Relaxed structures: La0.5Bi0.5ScO3/BaTiO3 on CaSnO3(001)

Each layer is strained to the substrate's lattice, and an alloy is one ordered cell. In a superlattice, the layers' middles were held while the interfaces relaxed.

Bulk La0.5Bi0.5ScO3, strained in its (001) plane, started from a⁻a⁻c⁺ tilts (La0.5Bi0.5ScO3), relaxed in r2SCAN:
{"group": "P2_1/m", "cell": {"a": 5.593, "b": 8.255, "c": 5.593, "beta": 90.0}, "sites": [["Bi", "2e", 0.0102, 0.25, 0.5329], ["La", "2e", 0.4909, 0.25, 0.0381], ["O", "2e", 0.0901, 0.75, 0.031], ["O", "2e", 0.3926, 0.75, 0.5201], ["O", "4f", 0.1971, 0.0621, 0.3034], ["O", "4f", 0.3104, 0.0412, 0.8082], ["Sc", "2a", 0, 0, 0], ["Sc", "2d", 0.5, 0, 0.5]]}

Bulk La0.5Bi0.5ScO3, strained in its (001) plane, started from a⁻a⁻c⁻ tilts (La0.5Bi0.5ScO3), relaxed in r2SCAN:
{"group": "P2/c", "cell": {"a": 5.593, "b": 5.593, "c": 8.232, "beta": 91.05}, "sites": [["Bi", "2f", 0.5, 0.0115, 0.75], ["La", "2e", 0, 0.4988, 0.75], ["O", "2e", 0, 0.0724, 0.75], ["O", "2f", 0.5, 0.4145, 0.75], ["O", "4g", 0.1875, 0.3144, 0.0325], ["O", "4g", 0.3099, 0.1902, 0.4591], ["Sc", "2a", 0, 0, 0], ["Sc", "2b", 0.5, 0.5, 0]]}

A superlattice of the two layers (11 Ba, 6 Bi, 7 La, 72 O, 13 Sc and 11 Ti atoms), relaxed in r2SCAN:
120
Lattice="5.593 0 0 0 5.593 0 0 0 48.9556" pbc="T T T"
O 4.455 4.025 0.03
O 0.075 0.011 1.948
Ba 0.011 2.781 2.02
Ba 2.813 5.574 2.012
O 2.726 2.788 2.08
O 1.367 1.366 4.047
O 4.168 1.401 4.004
Ti 2.867 2.786 3.996
O 1.346 4.195 4.041
O 4.158 4.189 3.999
Ti 0.081 5.584 4.049
Ba 0.01 2.792 6.044
Ba 2.812 5.589 6.043
O 5.579 5.589 6.028
O 2.795 2.795 6.06
Ti 0 0 8.046
O 1.398 1.398 8.046
O 4.195 1.398 8.046
Ti 2.796 2.796 8.046
O 1.398 4.195 8.046
O 4.195 4.195 8.046
O 0 0 10.058
Ba 2.796 0 10.058
Ba 0 2.796 10.058
O 2.796 2.796 10.058
Ti 0 0 12.07
O 1.398 1.398 12.07
O 4.195 1.398 12.07
Ti 2.796 2.796 12.07
O 1.398 4.195 12.07
O 4.195 4.195 12.07
O 0 0 14.081
Ba 2.797 0 14.081
Ba 0 2.797 14.081
O 2.797 2.797 14.081
Ti 0.072 0 16.1
O 1.348 1.394 16.094
O 4.145 1.415 16.108
Ti 2.862 2.798 16.096
O 1.351 4.209 16.087
O 4.147 4.186 16.106
Ba 2.798 0.017 18.096
Ba 0.005 2.812 18.105
O 2.744 2.797 18.108
O 0.008 5.579 18.103
Ti 5.574 0.079 20.144
O 4.196 1.379 20.058
Ti 2.811 2.883 20.135
O 4.134 4.203 20.11
O 1.41 1.32 20.218
O 1.411 4.184 20.223
La 2.831 0.126 22.123
O 2.905 2.666 22.051
O 5.357 5.582 22.059
Ba 0.015 2.852 22.15
O 1.801 4.546 23.838
O 1.094 1.693 24.114
Sc 2.775 2.768 24.227
Sc 0.066 5.562 24.248
O 3.86 1.017 24.303
O 4.513 3.863 24.654
Bi 0.044 2.581 26.214
La 2.885 5.389 26.242
O 0.483 0.113 26.283
O 2.248 2.951 26.276
O 4.487 3.904 27.807
O 3.843 1.056 27.971
Sc 2.836 2.808 28.338
Sc 5.587 5.576 28.339
O 1.734 4.51 28.675
O 1.109 1.696 28.817
La 2.745 0.213 30.383
O 3.407 2.68 30.387
Bi 0.075 2.973 30.371
O 5.089 5.427 30.39
O 1.102 1.697 31.934
O 1.736 4.52 32.106
Sc 0 0 32.446
Sc 2.796 2.796 32.446
O 3.857 1.073 32.786
O 4.491 3.896 32.959
O 0.504 0.173 34.51
Bi 5.536 2.613 34.51
O 2.196 2.909 34.51
La 2.848 5.38 34.51
O 4.491 3.896 36.061
O 3.857 1.073 36.233
Sc 0 0 36.574
Sc 2.796 2.796 36.574
O 1.736 4.52 36.914
O 1.102 1.697 37.086
La 2.745 0.213 38.637
O 3.397 2.684 38.637
Bi 0.057 2.98 38.637
O 5.089 5.42 38.637
O 1.103 1.696 40.18
O 1.728 4.521 40.356
Sc 5.589 0.01 40.694
Sc 2.792 2.8 40.694
O 3.85 1.079 41.04
O 4.479 3.908 41.23
O 0.494 0.169 42.75
O 2.186 2.918 42.75
Bi 5.522 2.645 42.782
La 2.845 5.387 42.766
O 4.505 3.886 44.362
O 3.834 1.059 44.531
Sc 0.02 0.038 44.788
Sc 2.736 2.791 44.805
O 1.752 4.556 45.118
O 1.099 1.697 45.324
O 3.285 2.767 46.837
La 2.72 0.197 46.852
O 5.192 5.369 46.871
Bi 5.494 3.102 46.965
O 1.215 1.485 48.602
O 1.534 4.413 48.626
Ti 5.543 0.041 48.93
O 4.069 1.167 48.946
Sc 2.801 2.832 48.887
